Relaxed structures: P63/mmc Ti2AlC(0001) on P42/mnm MoO2(100)

10 cells of Ti2AlC(0001) on 6 of MoO2(100), with [1-100] along [001]; the film is strained by +2.4% and −3.4% in the plane and +0.4% along its normal. The learned potential PET-MAD placed the film on the substrate, for up to three pairs of terminations. DFT then relaxed up to 6 Å on each side of the interface, with the rest of the substrate held and the rest of the film rigid, and the same atoms of each slab alone.

The interface (20 Al, 20 C, 30 Mo, 60 O and 40 Ti atoms), relaxed in r2SCAN+rVV10:
170
Lattice="5.4114 0 0 0 14.7359 0 0 0 38.4" pbc="T T F"
O 1.347 0.172 6.784
O 4.053 0.172 6.784
O 1.347 5.083 6.784
O 4.053 5.083 6.784
O 1.347 9.995 6.784
O 4.053 9.995 6.784
Mo 2.702 0.019 8.125
Mo 5.407 0.019 8.125
Mo 2.702 4.931 8.125
Mo 5.407 4.931 8.125
Mo 2.702 9.843 8.125
Mo 5.407 9.843 8.125
O 1.351 3.776 8.997
O 4.057 3.776 8.997
O 1.351 8.688 8.997
O 4.057 8.688 8.997
O 1.351 13.6 8.997
O 4.057 13.6 8.997
O 0.001 1.397 9.368
O 2.706 1.397 9.368
O 0.001 6.309 9.368
O 2.706 6.309 9.368
O 0.001 11.221 9.368
O 2.706 11.221 9.368
Mo 1.352 2.443 10.54
Mo 4.058 2.443 10.54
Mo 1.352 7.355 10.54
Mo 4.058 7.355 10.54
Mo 1.352 12.267 10.54
Mo 4.058 12.267 10.54
O 2.705 3.531 11.544
O 5.411 3.531 11.544
O 2.705 8.443 11.544
O 5.411 8.443 11.544
O 2.705 13.355 11.544
O 5.411 13.355 11.544
O 1.353 1.068 11.866
O 4.059 1.068 11.866
O 1.353 5.98 11.866
O 4.059 5.98 11.866
O 1.353 10.892 11.866
O 4.059 10.892 11.866
Mo 0 0 12.957
Mo 2.706 0 12.957
Mo 0 4.912 12.957
Mo 2.706 4.912 12.957
Mo 0 9.824 12.957
Mo 2.706 9.824 12.957
O 1.36 3.841 14.027
O 4.049 3.841 14.021
O 1.384 8.775 14.017
O 4.028 8.781 14.026
O 1.327 13.694 14.025
O 4.083 13.681 14.031
O 2.687 1.357 14.274
O 2.718 6.279 14.285
O 0.007 11.203 14.281
O 5.403 1.425 14.405
O 5.407 6.373 14.353
O 2.703 11.283 14.379
Mo 1.497 2.433 15.411
Mo 3.887 2.431 15.4
Mo 1.48 7.382 15.362
Mo 3.942 7.391 15.388
Mo 1.205 12.309 15.408
Mo 4.21 12.272 15.427
O 0.025 8.356 16.369
O 2.73 13.168 16.438
O 5.403 3.296 16.52
O 2.705 3.597 16.48
O 2.673 8.36 16.642
O 5.396 13.39 16.623
O 1.295 5.938 16.733
O 4.07 10.768 16.732
O 3.883 0.992 16.773
O 4.072 5.989 16.804
O 1.266 10.892 16.75
O 1.431 1.051 16.883
Mo 5.377 4.78 17.592
Mo 0.042 9.677 17.837
Mo 2.586 9.872 17.753
Mo 2.644 14.5 17.781
Mo 2.644 5.056 17.901
Mo 5.303 0.244 17.964
O 4.935 8.09 19.031
O 2.317 12.596 19.038
O 5.039 2.077 19.067
O 2.264 3.515 19.113
O 2.319 6.66 19.087
O 5.064 11.183 19.132
Ti 4.069 3.562 20.146
Ti 1.361 8.041 20.12
Ti 1.311 2.178 20.198
Ti 1.432 5.108 20.242
Ti 4.062 6.673 20.163
Ti 4.133 9.602 20.238
Ti 1.362 11.08 20.179
Ti 4.022 12.501 20.15
Ti 4.123 0.695 20.283
Ti 1.409 13.951 20.253
C 3.19 2.178 21.433
C 0.475 3.631 21.419
C 3.192 5.119 21.42
C 0.479 6.617 21.389
C 3.191 8.078 21.405
C 0.491 9.569 21.425
C 3.191 11.056 21.421
C 0.492 12.503 21.445
C 0.472 0.697 21.489
C 3.178 13.968 21.476
Ti 4.994 5.128 22.499
Ti 2.292 9.552 22.514
Ti 2.277 0.723 22.571
Ti 4.989 2.196 22.601
Ti 2.293 3.646 22.577
Ti 2.292 6.615 22.557
Ti 5.004 8.076 22.555
Ti 4.998 11.039 22.582
Ti 2.289 12.491 22.599
Ti 4.978 13.949 22.581
Al 4.043 0.711 24.833
Al 1.337 2.185 24.833
Al 4.043 3.658 24.833
Al 1.337 5.132 24.833
Al 4.043 6.605 24.833
Al 1.337 8.079 24.833
Al 4.043 9.552 24.833
Al 1.337 11.026 24.833
Al 4.043 12.5 24.833
Al 1.337 13.973 24.833
Ti 2.258 0.709 27.088
Ti 4.963 2.182 27.088
Ti 2.258 3.656 27.088
Ti 4.963 5.13 27.088
Ti 2.258 6.603 27.088
Ti 4.963 8.077 27.088
Ti 2.258 9.55 27.088
Ti 4.963 11.024 27.088
Ti 2.258 12.497 27.088
Ti 4.963 13.971 27.088
C 0.46 0.707 28.24
C 3.166 2.181 28.24
C 0.46 3.654 28.24
C 3.166 5.128 28.24
C 0.46 6.601 28.24
C 3.166 8.075 28.24
C 0.46 9.549 28.24
C 3.166 11.022 28.24
C 0.46 12.496 28.24
C 3.166 13.969 28.24
Ti 4.073 0.708 29.403
Ti 1.367 2.182 29.403
Ti 4.073 3.656 29.403
Ti 1.367 5.129 29.403
Ti 4.073 6.603 29.403
Ti 1.367 8.076 29.403
Ti 4.073 9.55 29.403
Ti 1.367 11.024 29.403
Ti 4.073 12.497 29.403
Ti 1.367 13.971 29.403
Al 2.31 0.707 31.644
Al 5.016 2.18 31.644
Al 2.31 3.654 31.644
Al 5.016 5.127 31.644
Al 2.31 6.601 31.644
Al 5.016 8.075 31.644
Al 2.31 9.548 31.644
Al 5.016 11.022 31.644
Al 2.31 12.495 31.644
Al 5.016 13.969 31.644

The strained slab of P63/mmc Ti2AlC(0001) alone (20 Al, 20 C and 40 Ti atoms), relaxed in r2SCAN+rVV10:
80
Lattice="5.4114 0 0 0 14.7359 0 0 0 25.6" pbc="T T F"
Ti 4.231 0.7 7.106
Ti 1.526 2.174 7.106
Ti 4.231 3.647 7.106
Ti 1.526 5.121 7.106
Ti 4.231 6.595 7.106
Ti 1.526 8.068 7.106
Ti 4.231 9.542 7.106
Ti 1.526 11.015 7.106
Ti 4.231 12.489 7.106
Ti 1.526 13.962 7.106
C 0.615 0.7 8.236
C 3.32 2.174 8.236
C 0.615 3.647 8.236
C 3.32 5.121 8.236
C 0.615 6.595 8.236
C 3.32 8.068 8.236
C 0.615 9.542 8.236
C 3.32 11.015 8.236
C 0.615 12.489 8.236
C 3.32 13.963 8.236
Ti 2.414 0.7 9.408
Ti 5.12 2.174 9.408
Ti 2.414 3.647 9.408
Ti 5.12 5.121 9.408
Ti 2.414 6.595 9.408
Ti 5.12 8.068 9.408
Ti 2.414 9.542 9.408
Ti 5.12 11.015 9.408
Ti 2.414 12.489 9.408
Ti 5.12 13.963 9.408
Al 4.171 0.701 11.682
Al 1.466 2.175 11.682
Al 4.171 3.649 11.682
Al 1.466 5.122 11.682
Al 4.171 6.596 11.682
Al 1.466 8.069 11.682
Al 4.171 9.543 11.682
Al 1.466 11.016 11.682
Al 4.171 12.49 11.682
Al 1.466 13.964 11.682
Ti 2.387 0.699 13.937
Ti 5.092 2.173 13.937
Ti 2.387 3.646 13.937
Ti 5.092 5.12 13.937
Ti 2.387 6.593 13.937
Ti 5.092 8.067 13.937
Ti 2.387 9.541 13.937
Ti 5.092 11.014 13.937
Ti 2.387 12.488 13.937
Ti 5.092 13.961 13.937
C 0.589 0.697 15.089
C 3.294 2.171 15.089
C 0.589 3.645 15.089
C 3.294 5.118 15.089
C 0.589 6.592 15.089
C 3.294 8.065 15.089
C 0.589 9.539 15.089
C 3.294 11.012 15.089
C 0.589 12.486 15.089
C 3.294 13.96 15.089
Ti 4.202 0.699 16.252
Ti 1.496 2.172 16.252
Ti 4.202 3.646 16.252
Ti 1.496 5.12 16.252
Ti 4.202 6.593 16.252
Ti 1.496 8.067 16.252
Ti 4.202 9.54 16.252
Ti 1.496 11.014 16.252
Ti 4.202 12.488 16.252
Ti 1.496 13.961 16.252
Al 2.439 0.697 18.493
Al 5.144 2.171 18.493
Al 2.439 3.644 18.493
Al 5.144 5.118 18.493
Al 2.439 6.591 18.493
Al 5.144 8.065 18.493
Al 2.439 9.539 18.493
Al 5.144 11.012 18.493
Al 2.439 12.486 18.493
Al 5.144 13.959 18.493
